Relaxed crystal structures

Mn5(HAsO4)2(AsO4)2·4H2O (C2/c), relaxed in r2SCAN+U:
{"group": "C2/c", "cell": {"a": 18.052, "b": 9.311, "c": 9.824, "beta": 96.21}, "sites": [["Mn", "4e", 0, 0.1037, 0.25], ["Mn", "8f", 0.174, 0.0295, 0.8621], ["Mn", "8f", 0.1843, 0.4145, 0.8139], ["H", "8f", 0.0202, 0.2928, 0.0153], ["H", "8f", 0.0375, 0.4516, 0.8564], ["H", "8f", 0.0658, 0.4114, 0.2754], ["H", "8f", 0.2075, 0.3719, 0.5248], ["H", "8f", 0.2337, 0.15, 0.583], ["As", "8f", 0.0838, 0.1835, 0.5877], ["As", "8f", 0.1595, 0.2614, 0.1251], ["O", "8f", 0.0106, 0.3037, 0.5766], ["O", "8f", 0.0685, 0.2713, 0.1569], ["O", "8f", 0.076, 0.0648, 0.7129], ["O", "8f", 0.08, 0.4876, 0.3426], ["O", "8f", 0.0841, 0.1045, 0.4337], ["O", "8f", 0.1639, 0.2381, 0.9542], ["O", "8f", 0.1629, 0.2754, 0.6345], ["O", "8f", 0.2017, 0.1214, 0.2104], ["O", "8f", 0.2062, 0.4115, 0.177], ["O", "8f", 0.2436, 0.4225, 0.4721]]}
